Relaxed structures: F-43m GaN(111)A on Pmn21 Cu2HgSiSe4(110)

8 cells of GaN(111)A on 1 of Cu2HgSiSe4(110), with [10-1] along [001]; the film is strained by +3.4% and −4.8% in the plane and +0.4% along its normal. The learned potential PET-MAD placed the film on the substrate, for up to three pairs of terminations. DFT then relaxed up to 6 Å on each side of the interface, with the rest of the substrate held and the rest of the film rigid, and the same atoms of each slab alone.

The interface (20 Cu, 72 Ga, 10 Hg, 72 N, 40 Se and 10 Si atoms), relaxed in r2SCAN+rVV10:
224
Lattice="6.5741 0 0 0 10.4835 0 0 0 61.44" pbc="T T F"
Se 3.847 9.753 6.736
Se 0.986 1.954 7.251
Hg 6.305 10.172 7.392
Cu 3.158 1.23 7.823
Se 4.077 6.257 7.839
Si 3.347 8.302 8.44
Se 1.033 8.156 8.523
Cu 6.24 6.205 8.633
Se 4.399 2.766 9.075
Si 0.102 2.546 9.265
Se 1.03 4.6 9.625
Cu 3.456 4.909 9.676
Cu 0.017 9.26 10.406
Se 4.19 9.034 10.473
Se 0.636 1.053 10.935
Hg 3.308 1.071 10.877
Se 3.908 5.485 11.936
Hg 6.564 5.491 11.928
Cu 3.294 7.769 12.322
Se 0.908 8.002 12.347
Cu 0.007 1.874 13.093
Se 4.195 1.938 13.319
Si 3.34 4.045 13.637
Se 1.048 3.906 13.802
Se 4.335 8.804 14.208
Si 0.053 8.665 14.372
Se 0.908 0.288 14.691
Cu 3.294 0.352 14.917
Se 4.195 4.708 15.662
Cu 0.007 4.941 15.688
Se 0.621 7.225 16.073
Hg 3.277 7.219 16.081
Se 3.908 1.11 17.106
Hg 6.564 1.117 17.098
Cu 3.294 3.394 17.491
Se 0.908 3.627 17.517
Cu 0.007 7.983 18.262
Se 4.195 8.047 18.488
Si 3.34 10.154 18.807
Se 1.048 10.015 18.972
Se 4.335 4.43 19.377
Si 0.053 4.29 19.542
Se 0.908 6.397 19.86
Cu 3.294 6.461 20.086
Se 4.195 0.333 20.832
Cu 0.007 0.567 20.857
Se 0.621 2.851 21.243
Hg 3.277 2.844 21.251
Se 3.908 7.219 22.275
Hg 6.564 7.226 22.267
Cu 3.294 9.503 22.661
Se 0.908 9.736 22.686
Cu 0.007 3.609 23.432
Se 4.195 3.672 23.658
Si 3.34 5.779 23.976
Se 1.048 5.64 24.141
Se 4.335 0.055 24.547
Si 0.053 10.399 24.711
Se 0.908 2.022 25.03
Cu 3.294 2.086 25.256
Se 4.195 6.442 26.001
Cu 0.007 6.676 26.027
Hg 3.185 8.833 26.168
Se 0.602 8.926 26.379
Se 3.889 3.116 27.429
Hg 0.027 2.932 27.488
Cu 3.231 5.341 28.139
Se 0.835 5.504 28.075
Cu 6.429 9.989 28.323
Se 4.113 9.942 28.426
Si 3.266 1.502 28.915
Se 1.036 1.234 29.264
Se 4.448 7.005 29.378
Si 6.48 6.31 30.093
Se 1.08 8.21 30.687
Hg 3.023 4.909 30.817
Cu 3.733 8.857 30.796
Cu 6.063 10.052 30.941
Se 0.274 3.455 30.969
Se 4.327 1.408 31.063
N 3.056 0.083 31.426
N 6.415 5.258 31.409
Ga 4.394 8.212 33.125
Ga 6.034 0.15 33.244
Ga 1.108 8.079 33.229
Ga 2.753 0.199 33.306
Ga 1.04 2.871 33.274
Ga 2.772 5.421 33.288
Ga 6.072 5.482 33.268
Ga 4.386 2.781 33.356
N 2.771 7.261 33.831
N 6.012 7.301 33.839
N 2.691 2.041 33.903
N 4.442 4.609 33.91
N 1.13 9.85 33.944
N 6.029 1.975 33.953
N 1.118 4.655 33.976
N 4.381 9.908 34.038
Ga 2.757 7.317 35.827
Ga 6.027 7.33 35.827
Ga 6.033 2.048 35.894
Ga 2.73 2.071 35.876
Ga 1.112 4.694 35.899
Ga 4.412 4.68 35.881
Ga 1.111 9.913 35.883
Ga 4.389 9.929 35.923
N 1.105 1.242 36.526
N 4.375 1.266 36.536
N 2.76 3.877 36.525
N 6.046 3.863 36.532
N 1.103 6.513 36.5
N 4.396 6.496 36.495
N 2.746 9.097 36.539
N 6.041 9.111 36.536
Ga 1.106 1.314 38.47
Ga 4.393 1.314 38.47
Ga 2.75 3.935 38.47
Ga 6.037 3.935 38.47
Ga 1.106 6.556 38.47
Ga 4.393 6.556 38.47
Ga 2.75 9.177 38.47
Ga 6.037 9.177 38.47
N 2.75 0.487 39.13
N 6.037 0.487 39.13
N 1.107 3.108 39.13
N 4.394 3.108 39.13
N 2.75 5.729 39.13
N 6.037 5.729 39.13
N 1.107 8.35 39.13
N 4.394 8.35 39.13
Ga 2.75 0.44 41.077
Ga 6.037 0.44 41.077
Ga 1.106 3.061 41.077
Ga 4.393 3.061 41.077
Ga 2.75 5.682 41.077
Ga 6.037 5.682 41.077
Ga 1.106 8.303 41.077
Ga 4.393 8.303 41.077
N 2.75 2.235 41.737
N 6.037 2.235 41.737
N 1.107 4.855 41.737
N 4.394 4.855 41.737
N 2.75 7.476 41.737
N 6.037 7.476 41.737
N 1.107 10.097 41.737
N 4.394 10.097 41.737
Ga 2.75 2.188 43.684
Ga 6.037 2.188 43.684
Ga 1.106 4.808 43.684
Ga 4.393 4.808 43.684
Ga 2.75 7.429 43.684
Ga 6.037 7.429 43.684
Ga 1.106 10.05 43.684
Ga 4.393 10.05 43.684
N 1.107 1.361 44.344
N 4.394 1.361 44.344
N 2.75 3.982 44.344
N 6.037 3.982 44.344
N 1.107 6.603 44.344
N 4.394 6.603 44.344
N 2.75 9.223 44.344
N 6.037 9.223 44.344
Ga 1.106 1.314 46.291
Ga 4.393 1.314 46.291
Ga 2.75 3.935 46.291
Ga 6.037 3.935 46.291
Ga 1.106 6.556 46.291
Ga 4.393 6.556 46.291
Ga 2.75 9.177 46.291
Ga 6.037 9.177 46.291
N 2.75 0.487 46.951
N 6.037 0.487 46.951
N 1.107 3.108 46.951
N 4.394 3.108 46.951
N 2.75 5.729 46.951
N 6.037 5.729 46.951
N 1.107 8.35 46.951
N 4.394 8.35 46.951
Ga 2.75 0.44 48.898
Ga 6.037 0.44 48.898
Ga 1.106 3.061 48.898
Ga 4.393 3.061 48.898
Ga 2.75 5.682 48.898
Ga 6.037 5.682 48.898
Ga 1.106 8.303 48.898
Ga 4.393 8.303 48.898
N 2.75 2.235 49.559
N 6.037 2.235 49.559
N 1.107 4.855 49.559
N 4.394 4.855 49.559
N 2.75 7.476 49.559
N 6.037 7.476 49.559
N 1.107 10.097 49.559
N 4.394 10.097 49.559
Ga 2.766 2.281 51.507
Ga 6.021 2.281 51.507
Ga 1.106 4.934 51.504
Ga 4.393 4.916 51.477
Ga 2.734 7.523 51.507
Ga 6.053 7.523 51.507
Ga 1.105 10.158 51.477
Ga 4.393 10.176 51.504
N 1.106 1.493 52.15
N 4.393 1.482 52.135
N 1.106 6.723 52.135
N 4.393 6.734 52.15
N 2.73 4.089 52.155
N 6.055 4.089 52.154
N 2.768 9.331 52.154
N 6.017 9.331 52.155
Ga 1.105 1.349 54.105
Ga 2.991 4.286 54.068
Ga 5.798 4.287 54.068
Ga 4.393 6.59 54.105
Ga 2.511 9.529 54.068
Ga 6.278 9.528 54.068
Ga 4.394 1.543 54.154
Ga 1.107 6.785 54.154
N 2.766 0.758 54.699
N 6.021 0.756 54.699
N 4.394 3.314 54.73
N 2.734 5.997 54.699
N 6.053 6 54.699
N 1.107 8.556 54.73

The strained slab of F-43m GaN(111)A alone (72 Ga and 72 N atoms), relaxed in r2SCAN+rVV10:
144
Lattice="6.5741 0 0 0 10.4835 0 0 0 35.84" pbc="T T F"
N 1.083 1.108 6.538
N 4.37 6.35 6.538
Ga 2.516 0.306 7.651
Ga 6.225 0.307 7.651
Ga 1.083 2.7 7.664
Ga 2.938 5.548 7.65
Ga 5.802 5.548 7.651
Ga 4.37 7.941 7.664
N 1.083 4.648 8.095
N 4.37 9.889 8.095
Ga 4.37 2.771 8.273
Ga 1.083 8.013 8.272
N 2.729 2.007 8.572
N 6.012 2.008 8.571
N 4.37 4.574 8.581
N 2.725 7.249 8.571
N 6.016 7.249 8.572
N 1.083 9.815 8.581
Ga 1.083 4.69 10.248
Ga 4.37 9.932 10.248
Ga 2.71 2.05 10.489
Ga 6.031 2.05 10.489
Ga 4.37 4.666 10.485
Ga 2.744 7.292 10.489
Ga 5.997 7.292 10.489
Ga 1.083 9.908 10.485
N 1.083 1.227 11.111
N 4.37 1.215 11.075
N 2.691 3.877 11.073
N 6.05 3.877 11.073
N 1.083 6.457 11.075
N 4.37 6.468 11.111
N 2.763 9.119 11.073
N 5.978 9.119 11.073
Ga 1.083 1.302 13.026
Ga 4.37 1.302 13.026
Ga 2.727 3.923 13.026
Ga 6.014 3.923 13.026
Ga 1.083 6.544 13.026
Ga 4.37 6.544 13.026
Ga 2.727 9.165 13.026
Ga 6.014 9.165 13.026
N 2.727 0.476 13.686
N 6.014 0.476 13.686
N 1.084 3.096 13.686
N 4.371 3.096 13.686
N 2.727 5.717 13.686
N 6.014 5.717 13.686
N 1.084 8.338 13.686
N 4.371 8.338 13.686
Ga 2.727 0.428 15.633
Ga 6.014 0.428 15.633
Ga 1.083 3.049 15.633
Ga 4.37 3.049 15.633
Ga 2.727 5.67 15.633
Ga 6.014 5.67 15.633
Ga 1.083 8.291 15.633
Ga 4.37 8.291 15.633
N 2.727 2.223 16.293
N 6.014 2.223 16.293
N 1.084 4.844 16.293
N 4.371 4.844 16.293
N 2.727 7.465 16.293
N 6.014 7.465 16.293
N 1.084 10.085 16.293
N 4.371 10.085 16.293
Ga 2.727 2.176 18.24
Ga 6.014 2.176 18.24
Ga 1.083 4.797 18.24
Ga 4.37 4.797 18.24
Ga 2.727 7.418 18.24
Ga 6.014 7.418 18.24
Ga 1.083 10.038 18.24
Ga 4.37 10.038 18.24
N 1.084 1.349 18.9
N 4.371 1.349 18.9
N 2.727 3.97 18.9
N 6.014 3.97 18.9
N 1.084 6.591 18.9
N 4.371 6.591 18.9
N 2.727 9.212 18.9
N 6.014 9.212 18.9
Ga 1.083 1.302 20.847
Ga 4.37 1.302 20.847
Ga 2.727 3.923 20.847
Ga 6.014 3.923 20.847
Ga 1.083 6.544 20.847
Ga 4.37 6.544 20.847
Ga 2.727 9.165 20.847
Ga 6.014 9.165 20.847
N 2.727 0.476 21.507
N 6.014 0.476 21.507
N 1.084 3.096 21.507
N 4.371 3.096 21.507
N 2.727 5.717 21.507
N 6.014 5.717 21.507
N 1.084 8.338 21.507
N 4.371 8.338 21.507
Ga 2.727 0.428 23.454
Ga 6.014 0.428 23.454
Ga 1.083 3.049 23.454
Ga 4.37 3.049 23.454
Ga 2.727 5.67 23.454
Ga 6.014 5.67 23.454
Ga 1.083 8.291 23.454
Ga 4.37 8.291 23.454
N 2.727 2.223 24.114
N 6.014 2.223 24.114
N 1.084 4.844 24.114
N 4.371 4.844 24.114
N 2.727 7.465 24.114
N 6.014 7.465 24.114
N 1.084 10.085 24.114
N 4.371 10.085 24.114
Ga 4.37 4.904 26.033
Ga 1.083 10.146 26.033
Ga 2.743 2.269 26.063
Ga 5.998 2.269 26.063
Ga 1.083 4.922 26.06
Ga 2.711 7.511 26.063
Ga 6.03 7.511 26.063
Ga 4.37 10.164 26.06
N 1.083 1.481 26.706
N 4.37 1.47 26.691
N 2.707 4.077 26.711
N 6.032 4.077 26.71
N 1.083 6.712 26.691
N 4.37 6.723 26.706
N 2.745 9.319 26.71
N 5.994 9.319 26.711
Ga 2.968 4.275 28.624
Ga 5.776 4.276 28.624
Ga 2.488 9.517 28.624
Ga 6.255 9.516 28.624
Ga 1.082 1.337 28.661
Ga 4.371 1.531 28.71
Ga 4.37 6.579 28.661
Ga 1.084 6.773 28.71
N 2.743 0.747 29.255
N 5.998 0.744 29.255
N 4.372 3.302 29.287
N 2.711 5.986 29.255
N 6.03 5.988 29.255
N 1.084 8.544 29.287

The interface (20 Cu, 72 Ga, 10 Hg, 72 N, 40 Se and 10 Si atoms), relaxed in r2SCAN+rVV10:
224
Lattice="6.5741 0 0 0 10.4835 0 0 0 64" pbc="T T F"
Se 3.847 9.753 7.557
Se 0.986 1.954 8.072
Hg 6.305 10.172 8.212
Cu 3.158 1.23 8.644
Se 4.077 6.257 8.66
Se 1.033 8.156 9.344
Si 3.347 8.302 9.261
Cu 6.24 6.205 9.453
Se 4.399 2.766 9.895
Si 0.102 2.546 10.086
Se 1.03 4.6 10.446
Cu 3.456 4.909 10.497
Cu 0.017 9.26 11.227
Se 4.19 9.034 11.293
Hg 3.308 1.071 11.698
Se 0.636 1.053 11.756
Hg 6.564 5.491 12.749
Se 3.908 5.485 12.757
Cu 3.294 7.769 13.143
Se 0.908 8.002 13.168
Cu 0.007 1.874 13.914
Se 4.195 1.938 14.139
Si 3.34 4.045 14.458
Se 1.048 3.906 14.623
Se 4.335 8.804 15.028
Si 0.053 8.665 15.193
Se 0.908 0.288 15.512
Cu 3.294 0.352 15.738
Se 4.195 4.708 16.483
Cu 0.007 4.941 16.509
Se 0.621 7.225 16.894
Hg 3.277 7.219 16.902
Se 3.908 1.11 17.927
Hg 6.564 1.117 17.919
Cu 3.294 3.394 18.312
Se 0.908 3.627 18.338
Cu 0.007 7.983 19.083
Se 4.195 8.047 19.309
Si 3.34 10.154 19.628
Se 1.048 10.015 19.793
Se 4.335 4.43 20.198
Si 0.053 4.29 20.363
Se 0.908 6.397 20.681
Cu 3.294 6.461 20.907
Se 4.195 0.333 21.653
Cu 0.007 0.567 21.678
Hg 3.277 2.844 22.072
Se 0.621 2.851 22.064
Se 3.908 7.219 23.096
Hg 6.564 7.226 23.088
Cu 3.294 9.503 23.482
Se 0.908 9.736 23.507
Cu 0.007 3.609 24.253
Se 4.195 3.672 24.479
Si 3.34 5.779 24.797
Se 1.048 5.64 24.962
Se 4.335 0.055 25.367
Si 0.053 10.399 25.532
Se 0.908 2.022 25.851
Cu 3.294 2.086 26.077
Se 4.195 6.442 26.822
Cu 0.007 6.676 26.848
Hg 3.257 8.929 27.172
Se 0.623 8.951 27.235
Hg 0.059 2.799 28.314
Se 3.951 2.797 28.26
Se 0.951 5.377 28.535
Cu 3.351 5.116 28.717
Cu 0.062 9.558 29.509
Se 4.232 9.638 29.58
Si 3.384 1.281 29.903
Se 1.095 1.127 30.154
Si 0.179 6.05 30.581
Se 4.452 5.877 30.799
Cu 3.164 7.864 30.756
Se 0.869 8.098 31.285
Cu 6.45 2.696 31.546
Se 1.335 4.5 31.781
Se 4.288 1.92 31.88
Hg 4.717 5.349 33.415
Ga 1.431 5.305 34.106
Ga 4.728 0.159 34.25
Ga 3.123 2.583 34.237
Ga 6.419 2.613 34.228
Ga 6.495 8.026 34.178
Ga 3.029 8.021 34.268
N 6.394 0.833 34.642
N 3.004 6.186 34.627
N 6.44 6.198 34.619
N 4.76 8.754 34.557
N 3.087 0.823 34.72
N 1.489 3.487 34.709
N 4.767 3.471 34.651
N 1.469 8.866 34.688
Ga 3.092 0.814 36.605
Ga 6.421 0.818 36.563
Ga 4.762 3.447 36.608
Ga 3.103 6.067 36.58
Ga 6.388 6.076 36.571
Ga 1.466 8.713 36.596
Ga 4.759 8.694 36.639
Ga 1.475 3.44 36.673
N 4.747 6.881 37.238
N 1.462 1.635 37.282
N 4.763 1.643 37.282
N 3.12 4.272 37.258
N 6.401 4.278 37.254
N 1.46 6.886 37.266
N 3.12 9.492 37.271
N 6.391 9.503 37.26
Ga 1.468 1.58 39.205
Ga 4.755 1.58 39.205
Ga 3.111 4.201 39.205
Ga 6.398 4.201 39.205
Ga 1.468 6.822 39.205
Ga 4.755 6.822 39.205
Ga 3.111 9.443 39.205
Ga 6.398 9.443 39.205
N 3.112 2.406 39.865
N 6.399 2.406 39.865
N 1.468 5.027 39.865
N 4.755 5.027 39.865
N 3.112 7.648 39.865
N 6.399 7.648 39.865
N 1.468 10.269 39.865
N 4.755 10.269 39.865
Ga 3.111 2.454 41.812
Ga 6.398 2.454 41.812
Ga 1.468 5.074 41.812
Ga 4.755 5.074 41.812
Ga 3.111 7.695 41.812
Ga 6.398 7.695 41.812
Ga 1.468 10.316 41.812
Ga 4.755 10.316 41.812
N 3.112 0.659 42.472
N 6.399 0.659 42.472
N 1.468 3.28 42.472
N 4.755 3.28 42.472
N 3.112 5.901 42.472
N 6.399 5.901 42.472
N 1.468 8.522 42.472
N 4.755 8.522 42.472
Ga 3.111 0.706 44.419
Ga 6.398 0.706 44.419
Ga 1.468 3.327 44.419
Ga 4.755 3.327 44.419
Ga 3.111 5.948 44.419
Ga 6.398 5.948 44.419
Ga 1.468 8.569 44.419
Ga 4.755 8.569 44.419
N 1.468 1.533 45.079
N 4.755 1.533 45.079
N 3.112 4.154 45.079
N 6.399 4.154 45.079
N 1.468 6.775 45.079
N 4.755 6.775 45.079
N 3.112 9.396 45.079
N 6.399 9.396 45.079
Ga 1.468 1.58 47.026
Ga 4.755 1.58 47.026
Ga 3.111 4.201 47.026
Ga 6.398 4.201 47.026
Ga 1.468 6.822 47.026
Ga 4.755 6.822 47.026
Ga 3.111 9.443 47.026
Ga 6.398 9.443 47.026
N 3.112 2.406 47.686
N 6.399 2.406 47.686
N 1.468 5.027 47.686
N 4.755 5.027 47.686
N 3.112 7.648 47.686
N 6.399 7.648 47.686
N 1.468 10.269 47.686
N 4.755 10.269 47.686
Ga 3.111 2.454 49.633
Ga 6.398 2.454 49.633
Ga 1.468 5.074 49.633
Ga 4.755 5.074 49.633
Ga 3.111 7.695 49.633
Ga 6.398 7.695 49.633
Ga 1.468 10.316 49.633
Ga 4.755 10.316 49.633
N 3.112 0.659 50.293
N 6.399 0.659 50.293
N 1.468 3.28 50.293
N 4.755 3.28 50.293
N 3.112 5.901 50.293
N 6.399 5.901 50.293
N 1.468 8.522 50.293
N 4.755 8.522 50.293
Ga 3.112 0.593 52.213
Ga 6.398 0.588 52.242
Ga 1.499 3.233 52.242
Ga 4.724 3.232 52.242
Ga 3.111 5.829 52.242
Ga 6.399 5.835 52.213
Ga 1.437 8.474 52.242
Ga 4.787 8.475 52.242
N 1.48 1.413 52.828
N 4.742 1.412 52.83
N 6.398 4.029 52.818
N 1.455 6.654 52.83
N 4.768 6.654 52.828
N 3.111 9.27 52.818
N 3.111 4.056 53.057
N 6.399 9.298 53.057
Ga 6.397 3.837 54.722
Ga 3.11 9.079 54.722
Ga 1.385 1.395 54.753
Ga 4.836 1.395 54.754
Ga 1.549 6.637 54.754
Ga 4.672 6.637 54.753
Ga 3.11 4.008 55.171
Ga 6.396 9.25 55.171
N 6.397 2.135 55.405
N 3.11 7.376 55.405
N 3.11 2.104 55.519
N 1.33 4.852 55.549
N 4.889 4.853 55.547
N 6.397 7.346 55.519
N 1.602 10.095 55.547
N 4.617 10.094 55.549
Ga 3.11 0.439 56.471
Ga 6.397 5.681 56.471

The strained slab of F-43m GaN(111)A alone (72 Ga and 72 N atoms), relaxed in r2SCAN+rVV10:
144
Lattice="6.5741 0 0 0 10.4835 0 0 0 35.84" pbc="T T F"
Ga 4.748 0.154 6.865
Ga 3.161 2.692 6.858
Ga 6.335 2.693 6.859
Ga 1.461 5.396 6.865
Ga 3.048 7.935 6.859
Ga 6.449 7.934 6.859
N 3.091 0.878 7.142
N 6.406 0.878 7.142
N 1.461 3.521 7.149
N 3.119 6.12 7.142
N 6.378 6.119 7.142
N 4.748 8.763 7.149
N 4.748 3.589 7.165
N 1.461 8.831 7.165
Ga 3.082 0.825 9.085
Ga 6.414 0.825 9.085
Ga 4.748 3.458 9.106
Ga 3.127 6.066 9.085
Ga 6.369 6.066 9.085
Ga 1.461 8.7 9.106
Ga 1.461 3.458 9.196
Ga 4.748 8.7 9.196
N 1.461 1.645 9.78
N 4.748 1.64 9.798
N 3.107 4.27 9.78
N 6.389 4.27 9.78
N 1.461 6.883 9.798
N 4.748 6.886 9.78
N 3.102 9.513 9.78
N 6.394 9.513 9.78
Ga 1.46 1.586 11.724
Ga 4.747 1.586 11.724
Ga 3.104 4.207 11.724
Ga 6.391 4.207 11.724
Ga 1.46 6.828 11.724
Ga 4.747 6.828 11.724
Ga 3.104 9.449 11.724
Ga 6.391 9.449 11.724
N 3.104 2.413 12.385
N 6.391 2.413 12.385
N 1.461 5.033 12.385
N 4.748 5.033 12.385
N 3.104 7.654 12.385
N 6.391 7.654 12.385
N 1.461 10.275 12.385
N 4.748 10.275 12.385
Ga 3.104 2.459 14.331
Ga 6.391 2.459 14.331
Ga 1.46 5.08 14.331
Ga 4.747 5.08 14.331
Ga 3.104 7.701 14.331
Ga 6.391 7.701 14.331
Ga 1.46 10.322 14.331
Ga 4.747 10.322 14.331
N 3.104 0.665 14.992
N 6.391 0.665 14.992
N 1.461 3.286 14.992
N 4.748 3.286 14.992
N 3.104 5.907 14.992
N 6.391 5.907 14.992
N 1.461 8.528 14.992
N 4.748 8.528 14.992
Ga 3.104 0.712 16.938
Ga 6.391 0.712 16.938
Ga 1.46 3.333 16.938
Ga 4.747 3.333 16.938
Ga 3.104 5.954 16.938
Ga 6.391 5.954 16.938
Ga 1.46 8.575 16.938
Ga 4.747 8.575 16.938
N 1.461 1.539 17.599
N 4.748 1.539 17.599
N 3.104 4.16 17.599
N 6.391 4.16 17.599
N 1.461 6.781 17.599
N 4.748 6.781 17.599
N 3.104 9.402 17.599
N 6.391 9.402 17.599
Ga 1.46 1.586 19.545
Ga 4.747 1.586 19.545
Ga 3.104 4.207 19.545
Ga 6.391 4.207 19.545
Ga 1.46 6.828 19.545
Ga 4.747 6.828 19.545
Ga 3.104 9.449 19.545
Ga 6.391 9.449 19.545
N 3.104 2.413 20.206
N 6.391 2.413 20.206
N 1.461 5.033 20.206
N 4.748 5.033 20.206
N 3.104 7.654 20.206
N 6.391 7.654 20.206
N 1.461 10.275 20.206
N 4.748 10.275 20.206
Ga 3.104 2.459 22.152
Ga 6.391 2.459 22.152
Ga 1.46 5.08 22.152
Ga 4.747 5.08 22.152
Ga 3.104 7.701 22.152
Ga 6.391 7.701 22.152
Ga 1.46 10.322 22.152
Ga 4.747 10.322 22.152
N 3.104 0.665 22.813
N 6.391 0.665 22.813
N 1.461 3.286 22.813
N 4.748 3.286 22.813
N 3.104 5.907 22.813
N 6.391 5.907 22.813
N 1.461 8.528 22.813
N 4.748 8.528 22.813
Ga 3.104 0.599 24.732
Ga 6.391 5.841 24.732
Ga 6.39 0.594 24.761
Ga 1.492 3.239 24.761
Ga 4.716 3.238 24.762
Ga 3.103 5.835 24.761
Ga 1.429 8.48 24.762
Ga 4.779 8.481 24.761
N 1.473 1.419 25.348
N 4.734 1.418 25.349
N 6.391 4.035 25.337
N 1.447 6.66 25.349
N 4.76 6.66 25.348
N 3.104 9.276 25.337
N 3.104 4.062 25.576
N 6.391 9.304 25.576
Ga 6.389 3.843 27.241
Ga 3.102 9.085 27.241
Ga 1.377 1.401 27.272
Ga 4.828 1.401 27.273
Ga 1.541 6.643 27.273
Ga 4.664 6.643 27.272
Ga 3.102 4.014 27.69
Ga 6.389 9.256 27.69
N 6.389 2.141 27.925
N 3.102 7.382 27.925
N 3.102 2.11 28.039
N 6.389 7.352 28.039
N 1.322 4.858 28.069
N 4.882 4.859 28.067
N 1.595 10.101 28.067
N 4.609 10.1 28.069
Ga 3.103 0.445 28.99
Ga 6.39 5.687 28.99
